Relaxed surfaces of RhCuO2 (P63/mmc)

Miller indices refer to the conventional cell with roughly a = 3.1 Å, c = 11.4 Å. A slab's termination, or an adsorbate's site, needn't be the most stable one. Unless it was free, the lattice is the bulk crystal's, which may come from another functional.

A (10-10) slab (8 Cu, 16 O and 8 Rh atoms), relaxed in r2SCAN+U:
32
Lattice="3.0797 0 0 0 11.4284 0 0 0 24.1195" pbc="T T F"
O 0 6.752 7.268
O 0 10.39 7.268
Cu 0 8.571 7.433
Rh 1.54 5.778 8.061
Rh 1.54 11.365 8.061
O 0 1.018 8.954
O 0 4.696 8.954
Cu 0 2.857 9.112
Cu 1.54 8.571 9.597
O 1.54 6.703 9.82
O 1.54 10.439 9.82
Rh 0 0.003 10.715
Rh 0 5.712 10.715
Cu 1.54 2.857 11.508
O 1.54 1.006 11.602
O 1.54 4.708 11.602
O 0 6.72 12.518
O 0 10.422 12.518
Cu 0 8.571 12.612
Rh 1.54 5.717 13.405
Rh 1.54 11.426 13.405
O 0 0.989 14.299
O 0 4.725 14.299
Cu 0 2.857 14.522
Cu 1.54 8.571 15.007
O 1.54 6.732 15.165
O 1.54 10.411 15.165
Rh 0 0.064 16.059
Rh 0 5.651 16.059
Cu 1.54 2.857 16.686
O 1.54 1.038 16.852
O 1.54 4.676 16.852

A (10-12) slab (10 Cu, 20 O and 10 Rh atoms), relaxed in r2SCAN+U:
40
Lattice="3.0797 0 0 0 12.612 0 0 0 26.473" pbc="T T F"
O 0 9.849 7.239
O 1.54 4.142 8.135
Rh 1.54 9.904 8.309
Rh 0 2.927 8.429
Cu 1.54 12.313 8.568
O 1.54 1.578 8.778
Cu 1.54 5.718 9.06
O 1.54 7.431 9.681
O 0 9.718 9.688
O 0 3.047 10.411
Cu 0 11.402 10.474
Rh 1.54 1.781 10.811
Rh 0 8.056 10.793
Cu 0 4.79 11.107
O 0 0.503 11.213
O 0 6.418 12.012
O 1.54 8.638 12.035
Cu 1.54 10.318 12.797
O 1.54 1.961 12.867
Rh 0 0.666 13.237
Rh 1.54 6.972 13.237
O 1.54 11.983 13.606
Cu 1.54 3.626 13.676
O 1.54 5.305 14.438
O 0 7.526 14.461
O 0 0.828 15.261
Cu 0 9.153 15.366
Rh 0 5.888 15.68
Rh 1.54 12.162 15.662
Cu 0 2.541 15.999
O 0 10.897 16.062
O 0 4.225 16.785
O 1.54 6.512 16.792
Cu 1.54 8.225 17.413
O 1.54 12.366 17.695
Cu 1.54 1.63 17.905
Rh 0 11.016 18.044
Rh 1.54 4.039 18.164
O 1.54 9.801 18.338
O 0 4.095 19.234

A (10-11) slab (16 Cu, 32 O and 16 Rh atoms), relaxed in r2SCAN+U:
64
Lattice="6.1595 0 0 1.5399 11.7355 0 0 0 24.7294" pbc="T T F"
Rh 6.159 1.308 7.601
O 1.522 6.702 7.931
O 4.638 6.693 7.924
O 1.597 0.747 8.376
O 4.563 0.748 8.377
Rh 3.078 5.6 8.484
Rh 6.161 5.559 8.477
Cu 1.52 8.418 8.558
Cu 4.64 8.397 8.566
O 1.539 10.214 8.813
Cu 1.763 2.508 8.949
Cu 4.396 2.509 8.949
O 4.621 10.176 8.877
O 1.575 4.341 9.125
O 4.584 4.342 9.125
Rh 3.088 11.088 9.737
Rh 6.151 11.089 9.738
O 3.079 6.104 10.415
O 6.16 6.093 10.402
Cu 6.175 7.948 10.724
Cu 3.064 7.954 10.731
O 6.16 0.18 10.846
O 3.079 0.172 10.861
Rh 1.541 4.939 11.058
Rh 4.618 4.941 11.059
Cu 3.081 1.973 11.248
Cu 6.158 1.967 11.28
O 3.074 9.736 11.274
O 6.165 9.733 11.275
O 3.082 3.771 11.705
O 6.157 3.766 11.705
Rh 1.54 10.529 12.361
Rh 4.62 10.518 12.368
O 1.537 5.54 13.024
O 4.622 5.544 13.025
Cu 4.621 7.344 13.449
Cu 1.539 7.338 13.482
O 3.085 11.31 13.455
O 6.154 11.313 13.455
Rh 3.079 4.372 13.672
Rh 6.161 4.369 13.671
O 1.54 9.139 13.868
O 4.619 9.131 13.884
Cu 1.556 1.357 13.999
Cu 4.604 1.362 14.006
O 1.541 3.207 14.314
O 4.619 3.218 14.328
Rh 3.071 9.958 14.992
Rh 6.168 9.958 14.991
O 3.045 4.969 15.604
O 6.195 4.969 15.604
Cu 2.857 6.802 15.781
Cu 6.383 6.802 15.78
O 4.62 10.833 15.916
O 1.539 10.87 15.853
Cu 3.099 0.893 16.171
Cu 6.139 0.914 16.163
Rh 1.541 3.711 16.246
Rh 4.618 3.752 16.252
O 3.023 8.564 16.354
O 6.216 8.563 16.352
O 3.098 2.609 16.799
O 6.141 2.618 16.805
Rh 4.62 8.003 17.129

A (21-30) slab (22 Cu, 44 O and 22 Rh atoms), relaxed in r2SCAN+U:
88
Lattice="8.1483 0 0 0 11.4284 0 0 0 25.0929" pbc="T T F"
O 0.605 6.752 7.291
O 0.605 10.39 7.291
Cu 0.624 8.571 7.478
Rh 2.307 0.013 7.586
Rh 2.307 5.701 7.586
O 3.986 1.045 7.929
O 3.986 4.669 7.929
Cu 3.906 2.857 8.145
O 5.86 6.759 8.276
O 5.86 10.384 8.276
Rh 7.543 5.781 8.521
Cu 5.925 8.571 8.486
Rh 7.543 11.362 8.521
O 1.153 1.008 8.855
Cu 1.422 2.857 8.939
O 1.153 4.706 8.855
Cu 2.735 8.571 9.109
O 2.91 6.72 9.177
O 2.91 10.422 9.177
Rh 4.657 5.721 9.493
Rh 4.657 11.422 9.493
O 6.358 1.018 9.872
O 6.358 4.696 9.872
Cu 6.283 2.857 9.951
Cu 8.062 8.571 10.025
O 8.135 6.696 10.19
O 8.135 10.446 10.19
Rh 1.742 0.002 10.534
Rh 1.742 5.712 10.534
Cu 3.448 2.857 10.837
O 3.473 1.002 10.869
O 3.473 4.712 10.869
O 5.25 6.726 11.213
Cu 5.318 8.571 11.211
O 5.25 10.416 11.213
Rh 6.973 0.009 11.536
Rh 6.973 5.706 11.536
O 0.589 1.01 11.873
Cu 0.639 2.857 11.854
O 0.589 4.704 11.873
O 2.329 6.724 12.209
Cu 2.34 8.571 12.24
O 2.329 10.418 12.209
Rh 4.074 0 12.546
Rh 4.074 5.714 12.546
O 5.82 1.01 12.884
Cu 5.809 2.857 12.852
O 5.82 4.704 12.884
O 7.56 6.724 13.22
Cu 7.509 8.571 13.238
O 7.56 10.418 13.22
Rh 1.176 5.723 13.557
Rh 1.176 11.42 13.557
O 2.898 1.012 13.88
Cu 2.83 2.857 13.882
O 2.898 4.702 13.88
O 4.675 6.716 14.224
O 4.675 10.427 14.224
Cu 4.701 8.571 14.256
Rh 6.406 5.716 14.559
Rh 6.406 11.427 14.559
O 0.013 0.982 14.903
O 0.013 4.732 14.903
Cu 0.087 2.857 15.068
Cu 1.865 8.571 15.142
O 1.791 6.732 15.221
O 1.791 10.411 15.221
Rh 3.491 0.006 15.6
Rh 3.491 5.708 15.6
O 5.238 1.006 15.916
O 5.238 4.708 15.916
Cu 5.413 2.857 15.984
O 6.995 6.723 16.238
Cu 6.726 8.571 16.154
O 6.995 10.42 16.238
Rh 0.605 0.067 16.572
Cu 2.223 2.857 16.607
Rh 0.605 5.648 16.572
O 2.289 1.044 16.817
O 2.289 4.67 16.817
Cu 4.243 8.571 16.948
O 4.162 6.759 17.164
O 4.162 10.384 17.164
Rh 5.841 5.728 17.507
Rh 5.841 11.415 17.507
Cu 7.524 2.857 17.615
O 7.543 1.038 17.802
O 7.543 4.676 17.802

A (20-23) slab (36 Cu, 72 O and 36 Rh atoms), relaxed in r2SCAN+U:
144
Lattice="6.1595 0 0 1.5399 24.2169 0 0 0 25.6681" pbc="T T F"
O 3.08 12.068 7.246
O 6.16 12.063 7.248
O 1.54 19.095 7.402
O 4.62 19.089 7.397
Rh 6.159 1.264 7.72
Rh 3.079 17.915 7.818
Rh 6.161 17.915 7.818
Cu 1.54 20.745 8.193
Cu 4.619 20.727 8.196
Rh 1.54 12.288 8.279
Rh 4.62 12.287 8.277
Cu 1.541 14.717 8.299
Cu 4.62 14.717 8.299
O 1.54 16.609 8.31
O 4.62 16.608 8.309
O 1.596 0.621 8.427
O 4.563 0.621 8.427
O 1.54 22.515 8.618
O 1.522 6.608 8.661
O 4.637 6.607 8.66
O 4.619 22.474 8.677
Rh 6.159 5.411 9.075
Rh 3.08 5.45 9.086
Cu 1.76 2.313 9.197
Cu 4.399 2.314 9.196
Cu 1.518 8.266 9.43
Cu 4.641 8.265 9.431
O 1.574 4.121 9.575
O 4.585 4.122 9.576
Rh 3.088 23.298 9.624
Rh 6.151 23.298 9.624
O 3.081 12.292 9.691
O 6.159 12.292 9.691
O 3.079 18.25 9.779
O 6.16 18.251 9.779
O 1.539 10.03 9.885
O 4.621 10.028 9.885
Cu 3.081 14.036 10.302
Cu 6.159 14.037 10.301
Rh 1.54 17.035 10.308
Rh 4.62 17.036 10.307
Cu 3.062 20.061 10.3
Cu 6.177 20.062 10.3
O 3.08 15.811 10.841
O 6.159 15.811 10.841
O 1.539 24.01 10.809
O 4.619 24.003 10.822
Rh 3.08 10.737 10.946
Rh 6.159 10.738 10.947
O 6.16 5.723 11.041
O 3.075 21.791 11.011
O 6.164 21.792 11.01
O 3.079 5.732 11.056
Cu 3.081 1.535 11.406
Cu 6.158 1.524 11.435
Rh 1.541 4.501 11.565
Rh 4.618 4.503 11.567
Cu 3.079 7.531 11.57
Cu 6.16 7.528 11.56
O 3.082 3.266 12.079
O 6.157 3.262 12.076
O 1.541 11.433 12.131
O 4.619 11.428 12.135
Rh 1.539 22.469 12.175
Rh 4.62 22.462 12.178
O 3.078 9.227 12.324
O 6.161 9.225 12.323
O 1.54 17.432 12.332
O 4.62 17.431 12.331
Cu 1.541 13.184 12.715
Cu 4.619 13.179 12.721
Rh 3.08 16.18 12.834
Rh 6.159 16.18 12.834
Cu 1.541 19.18 12.947
Cu 4.619 19.176 12.954
O 1.54 14.929 13.337
O 4.62 14.928 13.337
O 3.081 23.132 13.344
O 6.158 23.135 13.345
Rh 1.54 9.897 13.49
Rh 4.62 9.891 13.493
O 1.54 20.932 13.533
O 4.619 20.927 13.537
O 1.538 4.876 13.589
O 4.622 4.881 13.592
Cu 1.541 0.612 14.098
Cu 4.619 0.615 14.108
Rh 3.079 3.642 14.103
Rh 6.161 3.64 14.101
Cu 4.621 6.619 14.233
Cu 1.538 6.608 14.262
O 1.541 2.411 14.612
O 4.619 2.42 14.627
O 3.084 10.569 14.657
O 6.155 10.568 14.658
Rh 3.079 21.623 14.722
Rh 6.16 21.622 14.721
O 1.54 8.356 14.846
O 3.079 16.549 14.827
O 6.16 16.549 14.827
O 4.62 8.35 14.859
Cu 3.098 12.298 15.368
Cu 6.142 12.298 15.368
Rh 1.54 15.324 15.361
Rh 4.62 15.325 15.36
Cu 3.079 18.323 15.367
Cu 6.16 18.323 15.367
O 1.539 22.332 15.783
O 4.621 22.33 15.783
O 3.08 14.109 15.889
O 6.159 14.109 15.889
Rh 3.072 9.062 16.044
Rh 6.168 9.062 16.044
O 3.078 20.068 15.977
O 6.16 20.068 15.977
O 3.045 4.022 16.093
O 6.194 4.021 16.092
Cu 4.641 24.094 16.238
Cu 7.678 24.095 16.237
Cu 2.86 5.83 16.471
Cu 6.38 5.829 16.472
Rh 1.54 2.693 16.582
Rh 4.62 2.732 16.593
O 3.097 1.535 17.007
O 6.142 1.535 17.008
O 4.62 9.845 17.05
O 1.54 9.886 16.991
O 3.024 7.522 17.241
O 6.216 7.521 17.241
O 1.54 15.752 17.359
O 4.62 15.751 17.358
Cu 1.54 17.643 17.37
Cu 4.619 17.642 17.369
Rh 1.539 20.073 17.392
Rh 4.619 20.072 17.39
Cu 1.54 11.633 17.472
Cu 4.62 11.614 17.475
Rh 3.081 14.445 17.85
Rh 6.158 14.445 17.85
Rh 4.62 6.879 17.948
O 1.54 13.271 18.271
O 4.62 13.264 18.266
O 3.08 20.292 18.422
O 6.159 20.297 18.42

A (20-23) slab (36 Cu, 72 O and 36 Rh atoms), relaxed in r2SCAN+U:
144
Lattice="6.1595 0 0 1.5399 24.2169 0 0 0 25.6681" pbc="T T F"
O 3.079 12.145 7.228
O 6.159 12.141 7.229
O 1.54 19.103 7.404
O 4.619 19.096 7.398
Rh 6.16 1.25 7.705
Rh 3.079 17.923 7.82
Rh 6.16 17.923 7.82
Cu 1.54 20.748 8.199
Cu 4.62 20.732 8.201
Rh 1.54 12.314 8.288
Rh 4.619 12.312 8.287
Cu 1.541 14.732 8.292
Cu 4.619 14.731 8.291
O 1.54 16.619 8.309
O 4.619 16.618 8.308
O 1.598 0.624 8.429
O 4.562 0.625 8.429
O 1.54 22.512 8.632
O 1.523 6.605 8.66
O 4.636 6.605 8.66
O 4.62 22.481 8.67
Rh 3.08 5.449 9.086
Rh 6.159 5.411 9.075
Cu 1.754 2.316 9.193
Cu 4.406 2.316 9.194
Cu 1.519 8.257 9.44
Cu 4.64 8.256 9.44
O 1.574 4.123 9.574
O 4.586 4.123 9.577
Rh 3.088 23.297 9.627
Rh 6.151 23.298 9.627
O 3.08 12.277 9.679
O 6.158 12.278 9.679
O 3.079 18.253 9.782
O 6.16 18.253 9.782
O 1.539 10.017 9.9
O 4.621 10.016 9.899
Cu 3.08 14.03 10.286
Cu 6.159 14.031 10.285
Rh 1.54 17.036 10.308
Rh 4.62 17.036 10.308
Cu 3.067 20.061 10.303
Cu 6.172 20.061 10.304
O 3.08 15.808 10.84
O 6.159 15.808 10.839
O 1.54 24.009 10.81
O 4.62 24 10.824
O 6.16 5.724 11.042
Rh 3.08 10.739 10.95
Rh 6.159 10.74 10.951
O 3.076 21.788 11.013
O 6.163 21.789 11.013
O 3.079 5.732 11.057
Cu 3.082 1.535 11.405
Cu 6.157 1.523 11.436
Rh 1.541 4.501 11.565
Rh 4.618 4.503 11.568
Cu 3.079 7.531 11.575
Cu 6.16 7.527 11.565
O 3.082 3.267 12.08
O 6.157 3.262 12.076
O 1.54 11.439 12.132
O 4.619 11.434 12.136
Rh 1.54 22.465 12.175
Rh 4.62 22.459 12.178
O 3.078 9.231 12.325
O 6.161 9.228 12.325
O 1.54 17.43 12.332
O 4.62 17.429 12.332
Cu 1.541 13.187 12.717
Cu 4.619 13.183 12.722
Rh 3.08 16.18 12.834
Rh 6.159 16.18 12.834
Cu 1.541 19.177 12.946
Cu 4.619 19.173 12.951
O 1.54 14.931 13.336
O 4.62 14.93 13.336
O 3.081 23.129 13.343
O 6.158 23.132 13.343
Rh 1.54 9.901 13.49
Rh 4.62 9.894 13.493
O 1.54 20.926 13.532
O 4.619 20.92 13.536
O 1.538 4.876 13.589
O 4.622 4.88 13.592
Cu 1.54 0.612 14.093
Cu 4.619 0.615 14.103
Rh 3.079 3.642 14.103
Rh 6.161 3.64 14.1
Cu 4.622 6.619 14.232
Cu 1.538 6.608 14.263
O 1.541 2.411 14.611
O 4.619 2.419 14.626
O 3.083 10.571 14.655
O 6.156 10.571 14.655
Rh 3.079 21.62 14.718
Rh 6.16 21.619 14.717
O 1.54 8.359 14.844
O 3.079 16.552 14.828
O 6.16 16.551 14.829
O 4.62 8.351 14.858
Cu 3.092 12.299 15.365
Cu 6.147 12.299 15.364
Rh 1.54 15.324 15.36
Rh 4.62 15.324 15.36
Cu 3.079 18.33 15.382
Cu 6.16 18.329 15.383
O 1.539 22.344 15.769
O 4.621 22.343 15.769
O 3.08 14.107 15.886
O 6.159 14.107 15.886
Rh 3.071 9.062 16.041
Rh 6.168 9.062 16.041
O 3.079 20.083 15.989
O 6.161 20.082 15.989
O 3.046 4.02 16.094
O 6.193 4.019 16.091
Cu 4.64 24.103 16.228
Cu 7.679 24.104 16.228
Cu 2.866 5.827 16.475
Cu 6.373 5.827 16.474
Rh 1.54 2.693 16.582
Rh 4.62 2.732 16.593
O 3.097 1.537 17.008
O 6.143 1.538 17.009
O 4.62 9.847 17.036
O 1.54 9.879 16.999
O 3.022 7.519 17.239
O 6.217 7.518 17.239
O 1.54 15.741 17.36
O 4.62 15.74 17.359
Cu 1.54 17.629 17.377
Cu 4.619 17.628 17.376
Rh 1.54 20.048 17.381
Rh 4.62 20.046 17.38
Cu 1.54 11.628 17.467
Cu 4.62 11.612 17.469
Rh 3.081 14.436 17.848
Rh 6.159 14.436 17.848
Rh 4.62 6.893 17.963
O 1.54 13.264 18.271
O 4.619 13.257 18.264
O 3.08 20.215 18.44
O 6.16 20.219 18.439
